Relaxed structures: Fm-3m Ag(111) on R-3m Sb(0001)

9 cells of Ag(111) on 4 of Sb(0001), with [01-1] along [1-210]; the film is strained by +0.0% and +0.0% in the plane and +0.2% along its normal. The learned potential PET-MAD placed the film on the substrate, for up to three pairs of terminations. DFT then relaxed up to 6 Å on each side of the interface, with the rest of the substrate held and the rest of the film rigid, and the same atoms of each slab alone.

The interface (Ag45Sb32), relaxed in r2SCAN+rVV10:
77
Lattice="8.6593 0 0 -4.3296 7.4992 0 0 0 38.4" pbc="T T F"
Sb 0.001 0.005 6.853
Sb 4.33 0.005 6.853
Sb -2.164 3.755 6.853
Sb 2.166 3.755 6.853
Sb 2.168 1.255 8.354
Sb 6.497 1.255 8.354
Sb 0.003 5.004 8.354
Sb 4.332 5.004 8.354
Sb 0.005 2.503 10.674
Sb 4.335 2.503 10.674
Sb -2.16 6.253 10.674
Sb 2.17 6.253 10.674
Sb 0 0 12.164
Sb 4.33 0 12.164
Sb -2.165 3.75 12.164
Sb 2.165 3.75 12.164
Sb 2.165 1.25 14.426
Sb 6.494 1.25 14.426
Sb 0 4.999 14.426
Sb 4.33 4.999 14.426
Sb -0.021 2.51 15.926
Sb 4.307 2.518 15.966
Sb -2.193 6.257 15.969
Sb 2.143 6.258 15.971
Sb 8.641 0.016 18.108
Sb 2.131 3.747 18.111
Sb 6.494 3.745 18.117
Sb 4.312 0.011 18.168
Sb 4.295 5.012 19.58
Sb 2.12 1.258 19.715
Sb 6.457 1.263 19.724
Sb -0.044 5.028 19.717
Ag -0.124 2.388 22.173
Ag 2.777 2.401 22.223
Ag 5.636 2.4 22.218
Ag -1.573 4.892 22.197
Ag 1.339 4.889 22.219
Ag -3.005 7.379 22.184
Ag -0.117 7.383 22.171
Ag 2.766 7.374 22.201
Ag 4.21 4.89 22.273
Ag -0.098 0.709 24.538
Ag -1.547 3.213 24.54
Ag 1.338 3.207 24.548
Ag 2.791 0.703 24.559
Ag 5.662 0.706 24.557
Ag 4.226 3.204 24.561
Ag -2.979 5.718 24.554
Ag -0.106 5.717 24.562
Ag 2.777 5.716 24.56
Ag 1.376 1.523 26.885
Ag 4.262 1.523 26.885
Ag 7.149 1.523 26.885
Ag -0.067 4.023 26.885
Ag 2.819 4.023 26.885
Ag 5.706 4.023 26.885
Ag -1.511 6.522 26.885
Ag 1.376 6.522 26.885
Ag 4.262 6.522 26.885
Ag -0.063 2.355 29.237
Ag 2.823 2.355 29.237
Ag 5.709 2.355 29.237
Ag -1.507 4.855 29.237
Ag 1.38 4.855 29.237
Ag 4.266 4.855 29.237
Ag -2.95 7.355 29.237
Ag -0.063 7.355 29.237
Ag 2.823 7.355 29.237
Ag -0.066 0.69 31.598
Ag 2.821 0.69 31.598
Ag 5.707 0.69 31.598
Ag -1.509 3.19 31.598
Ag 1.378 3.19 31.598
Ag 4.264 3.19 31.598
Ag -2.952 5.69 31.598
Ag -0.066 5.69 31.598
Ag 2.821 5.69 31.598

The strained slab of Fm-3m Ag(111) alone (Ag45), relaxed in r2SCAN+rVV10:
45
Lattice="8.6593 0 0 -4.3296 7.4992 0 0 0 23.04" pbc="T T F"
Ag -0.111 2.376 6.81
Ag 2.775 2.377 6.807
Ag 5.662 2.375 6.808
Ag -1.557 4.875 6.809
Ag 1.327 4.875 6.807
Ag 4.214 4.873 6.808
Ag -2.998 7.376 6.81
Ag -0.112 7.375 6.808
Ag 2.775 7.374 6.809
Ag -0.112 0.71 9.171
Ag 2.774 0.712 9.173
Ag 5.66 0.71 9.172
Ag -1.556 3.209 9.172
Ag 1.329 3.211 9.172
Ag 4.216 3.21 9.172
Ag -3 5.708 9.171
Ag -0.113 5.709 9.171
Ag 2.773 5.71 9.173
Ag 1.329 1.544 11.52
Ag 4.215 1.544 11.52
Ag 7.102 1.544 11.52
Ag -0.114 4.043 11.52
Ag 2.772 4.043 11.52
Ag 5.659 4.043 11.52
Ag -1.558 6.543 11.52
Ag 1.329 6.543 11.52
Ag 4.215 6.543 11.52
Ag -0.11 2.376 13.872
Ag 2.776 2.376 13.872
Ag 5.662 2.376 13.872
Ag -1.554 4.876 13.872
Ag 1.333 4.876 13.872
Ag 4.219 4.876 13.872
Ag -2.997 7.375 13.872
Ag -0.11 7.375 13.872
Ag 2.776 7.375 13.872
Ag -0.113 0.711 16.233
Ag 2.774 0.711 16.233
Ag 5.66 0.711 16.233
Ag -1.556 3.21 16.233
Ag 1.331 3.21 16.233
Ag 4.217 3.21 16.233
Ag -2.999 5.71 16.233
Ag -0.113 5.71 16.233
Ag 2.774 5.71 16.233
